Relaxed structures from a DFT study of gaseous Mo(iPr)F5; name: pentafluoro(isopropyl)molybdenum

They can include metastable forms and fragments. An ion may have rearranged or come apart. Learned potentials proposed many of the starting structures.

The neutral form of Mo(iPr)F5 (3 C, 5 F, 7 H and 1 Mo atoms, singlet), relaxed in ωB97X-D3(BJ):
16
pbc="F F F"
Mo -1.004 1.234 0.053
C 0.521 -1.173 1.194
C 0.636 -0.136 0.097
C 0.696 -0.679 -1.325
H -0.315 -1.864 1.017
H 1.452 -1.764 1.224
H 0.399 -0.702 2.182
H 1.468 0.554 0.293
H 0.605 0.111 -2.089
H 1.684 -1.145 -1.477
H -0.077 -1.439 -1.505
F -1.826 -0.4 -0.145
F -1.878 1.644 -1.517
F 0.237 2.36 -0.718
F -2.452 1.605 1.118
F -0.145 1.797 1.598

The cation of Mo(iPr)F5 (3 C, 5 F, 7 H and 1 Mo atoms, charge +1, doublet), relaxed in ωB97X-D3(BJ):
16
pbc="F F F"
Mo 1.331 -0.716 1.988
C 0.029 1.087 -1.885
C -0.298 0.025 -0.886
C -1.666 0.014 -0.281
H -0.27 2.083 -1.53
H -0.547 0.856 -2.797
H 1.095 1.078 -2.151
H 0.078 -0.971 -1.156
H -1.776 -0.759 0.494
H -1.939 1.002 0.118
H -2.374 -0.236 -1.089
F 0.063 0.164 2.862
F 0.68 0.349 0.334
F 2.949 -0.201 1.476
F 0.748 -2.152 1.065
F 1.897 -1.624 3.437

The anion of Mo(iPr)F5 (3 C, 5 F, 7 H and 1 Mo atoms, charge -1, doublet), relaxed in ωB97X-D3(BJ):
16
pbc="F F F"
Mo -0.972 1.317 0.203
C 0.77 -1.072 1.11
C 0.605 -0.12 -0.07
C 0.535 -0.875 -1.393
H -0.13 -1.7 1.216
H 1.636 -1.748 0.962
H 0.909 -0.531 2.058
H 1.456 0.592 -0.095
H 0.492 -0.191 -2.253
H 1.409 -1.544 -1.52
H -0.372 -1.502 -1.42
F -1.935 -0.311 0.12
F -1.006 1.647 -1.676
F 0.151 2.805 0.29
F -2.783 1.968 0.368
F -0.765 1.265 2.099

The neutral form of Mo(iPr)F4 (3 C, 4 F, 7 H and 1 Mo atoms, doublet), relaxed in ωB97X-D3(BJ):
15
pbc="F F F"
Mo 0.43 0.039 1.599
C -1.247 0.709 -0.586
C -0.256 -0.424 -0.291
C 0.858 -0.563 -1.322
H -1.711 0.528 -1.57
H -0.743 1.687 -0.632
H -2.059 0.761 0.156
H -0.802 -1.373 -0.156
H 1.376 0.393 -1.484
H 0.426 -0.896 -2.282
H 1.606 -1.311 -1.018
F 1.776 1.133 0.861
F -0.341 1.522 2.307
F -0.968 -1.007 2.312
F 1.654 -1.196 2.106

The cation of Mo(iPr)F4 (3 C, 4 F, 7 H and 1 Mo atoms, charge +1, triplet), relaxed in ωB97X-D3(BJ):
15
pbc="F F F"
Mo 1.246 0.138 2.066
C -1.31 0.968 -0.763
C -0.776 -0.399 -0.508
C 0.489 -0.828 -1.173
H -1.698 0.96 -1.797
H -0.528 1.739 -0.701
H -2.152 1.206 -0.098
H -1.539 -1.184 -0.438
H 1.265 -0.047 -1.141
H 0.241 -0.994 -2.236
H 0.864 -1.782 -0.776
F -0.416 -0.389 1.098
F 2.234 -1.345 1.714
F 1.55 1.612 1.037
F 0.529 0.345 3.715

The anion of Mo(iPr)F4 (3 C, 4 F, 7 H and 1 Mo atoms, charge -1, triplet), relaxed in ωB97X-D3(BJ):
15
pbc="F F F"
Mo 0.537 0.112 1.684
C -1.381 0.534 -0.624
C -0.231 -0.387 -0.218
C 0.872 -0.438 -1.275
H -1.836 0.209 -1.582
H -1.03 1.571 -0.75
H -2.171 0.548 0.144
H -0.627 -1.409 -0.062
H 1.315 0.56 -1.43
H 0.478 -0.792 -2.249
H 1.687 -1.112 -0.968
F -1.034 -0.594 2.562
F 1.421 -1.601 1.833
F 2.201 0.907 1.109
F -0.201 1.892 1.827
